Relaxed surfaces of Sc2C3 (I-43d)

Miller indices refer to the conventional cell with roughly a = 7.5 Å. A slab's termination, or an adsorbate's site, needn't be the most stable one. Unless it was free, the lattice is the bulk crystal's, which may come from another functional.

A (110) slab (24 C and 16 Sc atoms), relaxed in r2SCAN with the first 16 atoms held:
40
Lattice="6.6536 0 0 -2.2179 6.2731 0 0 0 25.5552" pbc="T T F"
Sc -0.22 4.394 10.987
C 3.155 0.121 11.314
Sc 4.216 2.189 11.524
Sc 3.107 5.326 11.524
C 2.046 3.258 11.735
Sc 0.889 1.258 12.062
C 1.28 3.799 12.673
C 4.607 4.163 12.883
C -1.28 5.246 12.883
C 5.373 0.905 13.093
Sc 0.889 5.963 13.703
C 4.607 1.447 14.031
Sc -0.45 3.137 14.241
Sc 2.877 3.137 14.241
C 1.28 1.447 14.451
Sc 4.216 5.963 14.779
C 2.199 1.409 7.643
C 3.337 1.962 7.556
C -0.281 4.919 7.761
C 0.632 4.191 8.249
Sc 5.173 3.034 8.326
Sc 1.69 6.247 8.824
Sc 0.644 0.143 8.85
C 3.35 4.805 9.21
Sc 2 2.926 9.369
C 5.458 1.271 9.724
C 4.345 4.256 9.929
C -0.204 2.108 10.139
C 2.229 0.375 10.374
C 1.858 0.696 15.421
C 2.051 5.182 15.647
C 4.83 4.072 15.766
C 1.621 3.94 16.115
Sc 4.28 1.189 16.328
C 5.473 3.156 16.559
Sc -0.124 5.256 16.774
Sc 0.75 2.102 16.894
Sc 3.431 4.412 17.37
C 5.876 0.434 17.68
C -1.842 6.188 17.927

A (110) slab (48 C and 32 Sc atoms), relaxed in r2SCAN with the first 32 atoms held:
80
Lattice="7.6829 0 0 0 10.8653 0 0 0 25.7653" pbc="T T F"
Sc 3.461 2.716 10.987
Sc 7.303 8.149 10.987
C 5.762 2.926 11.314
C 1.921 8.359 11.314
Sc 6.142 0.538 11.524
Sc 0.38 3.254 11.524
Sc 2.301 5.97 11.524
Sc 4.222 8.687 11.524
C 3.841 0.21 11.735
C 0 5.643 11.735
Sc 1.54 0 12.062
Sc 5.382 5.433 12.062
C 3.841 1.148 12.673
C 0 6.581 12.673
C 2.218 4.074 12.883
C 3.544 4.074 12.883
C 6.059 9.507 12.883
C 7.386 9.507 12.883
C 0 1.568 13.093
C 3.841 7.001 13.093
Sc 5.382 2.716 13.703
Sc 1.54 8.149 13.703
C 0 2.506 14.031
C 3.841 7.939 14.031
Sc 2.301 2.179 14.241
Sc 0.38 4.895 14.241
Sc 6.142 7.611 14.241
Sc 4.222 10.328 14.241
C 5.762 5.223 14.451
C 1.921 10.655 14.451
Sc 7.303 0 14.779
Sc 3.461 5.433 14.779
C 7.329 3.805 7.56
C 6.227 4.427 7.638
C 0.218 8.578 7.749
C 3.828 3.013 7.874
C 3.693 1.773 8.118
C 0.009 7.368 8.128
Sc 5.658 8.45 8.342
Sc 1.577 2.921 8.37
Sc 6.023 2.193 8.843
Sc 4.308 4.986 8.857
Sc 2.212 7.596 8.859
Sc 0.401 10.451 8.998
C 2.004 5.484 9.243
C 5.701 10.731 9.178
Sc 7.365 5.537 9.321
Sc 3.44 0.056 9.459
C 4.231 7.214 9.603
C 0.275 1.705 9.756
C 2.094 4.333 9.94
C 6.161 9.743 10.006
C 1.575 1.362 10.116
C 5.45 6.862 10.126
C 1.657 9.266 10.344
C 5.416 3.826 10.373
C 5.498 4.316 15.421
C 1.574 9.756 15.392
C 5.416 1.354 15.649
C 1.608 6.719 15.64
C 2.32 3.839 15.759
C 5.935 9.249 15.825
C 4.116 1.012 16.009
C 0.39 6.368 16.163
Sc 7.282 2.66 16.307
Sc 3.524 8.045 16.444
C 5.845 8.097 16.523
C 1.86 2.851 16.588
Sc 4.242 3.131 16.768
Sc 2.181 0.524 16.922
Sc 6.053 5.985 16.907
Sc 0.467 8.595 16.908
Sc 1.817 5.131 17.424
Sc 5.419 10.661 17.395
C 7.535 0.944 17.647
C 3.85 6.214 17.637
C 7.669 10.569 17.891
C 4.06 5.004 18.016
C 2.386 9.155 18.127
C 3.488 9.777 18.205

A (310) slab (60 C and 40 Sc atoms), relaxed in r2SCAN with the first 32 atoms held:
100
Lattice="7.6829 0 0 -3.8415 12.1478 0 0 0 26.7659" pbc="T T F"
Sc 3.461 5.833 11.221
Sc 1.54 11.907 11.221
C -1.921 6.168 11.42
Sc 0.38 6.555 11.461
C 3.841 11.866 11.608
Sc -1.54 11.667 11.942
C 5.762 1.916 12.027
C 2.218 7.896 12.309
C 3.544 7.896 12.309
C 1.921 1.728 12.591
Sc 6.142 4.125 12.676
C 3.841 3.926 13.01
Sc 0.38 9.237 13.157
C -1.921 9.624 13.198
Sc 1.54 3.885 13.398
C 3.841 5.185 13.43
Sc 3.461 9.959 13.398
C 0.297 11.54 13.524
C 1.624 11.54 13.524
C 0 5.748 13.618
Sc 7.303 0.974 13.65
Sc 5.382 7.048 13.65
C 1.921 1.309 13.849
Sc 4.222 1.696 13.891
C 0 7.007 14.037
Sc 2.301 6.808 14.372
C -1.921 9.205 14.457
C -0.297 3.037 14.739
C 6.059 3.037 14.739
C 1.921 9.017 15.021
Sc -1.54 11.414 15.106
C 3.841 11.215 15.44
C -1.554 5.856 7.409
C -0.418 5.347 7.629
C 1.767 11.613 8.032
Sc 2.234 1.607 8.082
C 1.923 7.095 8.215
Sc 4.201 6.672 8.348
C 0.017 1.392 8.38
C 0.273 2.678 8.455
C 3.463 3.348 8.53
C -2.074 9.439 8.452
C 1.982 10.447 8.502
Sc 5.347 1.557 8.675
Sc -0.291 7.501 8.653
Sc 1.423 4.551 8.827
C 4.465 8.94 8.763
Sc -0.233 10.68 8.968
Sc -3.519 11.403 9.043
C 3.896 4.438 9.146
C 1.977 6.774 9.483
Sc 6.168 4.496 9.616
C 2.209 0.14 9.711
C 3.507 0.647 9.839
C -1.959 6.606 10.135
Sc 2.421 8.946 10.161
C -0.012 8.814 10.537
C 5.736 2.304 10.717
Sc 0.279 1.967 10.795
Sc 3.515 2.66 11.002
C 0.319 4.242 11.007
Sc -2.248 8.648 10.991
C 0.341 10.044 11
C 3.592 10.644 11.126
C 1.642 4.427 11.152
Sc 4.264 4.391 15.594
C 1.999 4.765 15.646
Sc -0.295 5.083 15.736
Sc 1.493 11.179 15.723
C 7.457 0.312 15.923
C 5.592 6.467 15.872
C 4.104 0.851 16.044
Sc 1.486 2.272 16.027
Sc -0.335 8.244 15.991
C 4.27 6.722 16.058
Sc 4.099 8.998 16.229
C 1.888 8.458 16.272
C 3.7 2.08 16.516
Sc 6.043 2.032 16.865
C 1.674 4.381 16.942
C -0.386 10.187 17.173
Sc 2.397 6.488 17.341
C -1.673 10.697 17.304
C 6.17 4.32 17.509
Sc -3.559 11.645 17.984
Sc 3.585 0.123 18.054
C 5.028 4.076 18.124
Sc 5.439 6.437 18.095
Sc 3.11 3.184 18.362
Sc 1.443 9.224 18.372
C 5.805 0.443 18.524
C 0.355 6.762 18.454
Sc 0.334 4.38 18.595
C 3.953 8.134 18.647
C 3.79 9.453 18.632
C 1.797 1.262 18.742
C 0.91 2.201 18.712
C -0.442 7.754 18.805
C 1.771 11.383 18.901
Sc -1.755 9.385 19.036

A (211) slab (48 C and 32 Sc atoms), relaxed in r2SCAN with the first 26 atoms held:
80
Lattice="6.6536 0 0 0 10.8653 0 0 0 27.2036" pbc="T T F"
C 6.482 1.358 11.791
C 3.155 4.074 11.791
Sc 4.216 0 11.87
Sc 0.889 5.433 11.87
Sc 1.998 2.179 12.507
Sc 5.325 3.254 12.507
Sc 2.877 8.149 12.818
Sc 6.203 8.149 12.818
C 5.373 5.643 12.939
C 2.046 10.655 12.939
C 4.607 6.581 13.48
C 1.28 9.717 13.48
C 4.264 1.568 13.723
C 0.937 3.864 13.723
C 1.28 6.791 13.844
C 4.607 9.507 13.844
Sc 6.434 0.538 14.075
Sc 3.107 4.895 14.075
C 3.498 2.506 14.265
C 0.172 2.926 14.265
C 2.046 6.791 14.927
C 5.373 9.507 14.927
Sc 3.107 0 15.007
Sc 6.434 5.433 15.007
Sc 4.216 7.611 15.644
Sc 0.889 8.687 15.644
C 6.501 1.679 7.537
C 3.174 3.754 7.537
Sc 1.76 0.567 7.837
Sc 5.086 4.866 7.837
C 5.45 2.22 8.014
C 2.123 3.212 8.014
C 4.718 7.153 8.093
C 1.392 9.145 8.093
C 3.595 6.515 8.216
C 0.268 9.783 8.216
Sc 5.288 0.108 8.928
Sc 1.961 5.324 8.928
Sc 6.469 7.787 9.326
Sc 3.142 8.511 9.326
C 3.091 0.027 9.703
Sc 0.649 2.648 9.742
Sc 3.976 2.785 9.742
C 6.418 5.406 9.703
C 2.272 1.063 10.024
C 5.598 4.37 10.024
C 5.59 1.431 10.792
C 2.263 4.001 10.792
C 2.166 6.955 10.762
C 5.492 9.343 10.762
Sc 4.241 5.994 10.97
C 1.465 8.082 10.958
C 4.792 8.216 10.958
Sc 0.915 10.304 10.97
C 1.055 0.341 15.901
Sc 1.725 2.685 15.949
Sc 5.052 2.748 15.949
C 4.382 5.092 15.901
C 0.148 1.012 16.666
C 3.475 4.421 16.666
C 6.475 7.014 16.875
C 3.148 9.284 16.875
C 3.393 1.523 17.152
C 0.066 3.909 17.152
Sc 1.81 5.857 17.2
Sc 5.137 10.441 17.2
C 5.485 7.608 17.631
C 2.158 8.69 17.631
Sc 1.886 0.038 17.931
Sc 5.213 5.395 17.931
C 4.322 1.63 18.115
C 0.995 3.803 18.115
Sc 6.367 1.98 18.633
Sc 3.04 3.452 18.633
Sc 0.614 8.116 18.912
Sc 3.941 8.182 18.912
C 3.365 5.851 19.279
C 0.039 10.447 19.279
C 2.263 6.5 19.473
C 5.589 9.798 19.473

A (100) slab (36 C and 24 Sc atoms), relaxed in r2SCAN with the first 24 atoms held:
60
Lattice="7.6829 0 0 0 7.6829 0 0 0 26.4244" pbc="T T F"
C 1.921 4.139 11.291
C 1.921 5.465 11.291
C 5.762 6.059 11.291
C 5.762 7.386 11.291
C 3.841 1.921 11.589
Sc 4.222 4.222 11.672
Sc 3.461 7.303 11.672
Sc 6.142 1.54 12.832
Sc 1.54 2.301 12.832
C 3.841 1.921 12.915
C 0.297 0 13.212
C 1.624 0 13.212
C 6.059 3.841 13.212
C 7.386 3.841 13.212
C 3.841 5.762 13.509
Sc 1.54 5.382 13.592
Sc 6.142 6.142 13.592
Sc 3.461 0.38 14.753
Sc 4.222 3.461 14.753
C 3.841 5.762 14.836
C 5.762 0.297 15.133
C 5.762 1.624 15.133
C 1.921 2.218 15.133
C 1.921 3.544 15.133
C 6.035 1.305 7.202
C 5.726 0.158 7.638
Sc 6.76 3.378 7.714
Sc 0.321 0.487 8.214
C 7.595 5.279 8.273
C 2.461 0.216 8.636
C 3.905 4.246 9.054
Sc 2.219 5.602 9.082
Sc 5.428 6.081 9.054
C 5.089 3.655 9.226
C 0.042 6.189 9.214
C 0.12 2.466 9.279
C 3.538 7.681 9.325
Sc 5.51 1.444 9.825
Sc 2.471 2.35 9.782
C 0.176 1.664 10.406
Sc 7.311 4.164 10.779
Sc 0.327 7.264 11.08
Sc 0.327 0.419 15.344
Sc 7.311 3.519 15.645
C 0.176 6.019 16.018
Sc 2.471 5.333 16.643
Sc 5.51 6.239 16.599
C 3.538 0.002 17.1
C 0.12 5.217 17.145
C 0.042 1.494 17.21
C 5.089 4.028 17.198
Sc 2.219 2.081 17.342
Sc 5.428 1.602 17.37
C 3.905 3.437 17.371
C 2.461 7.467 17.789
C 7.595 2.404 18.151
Sc 0.321 7.196 18.21
Sc 6.76 4.305 18.711
C 5.726 7.525 18.786
C 6.035 6.378 19.223
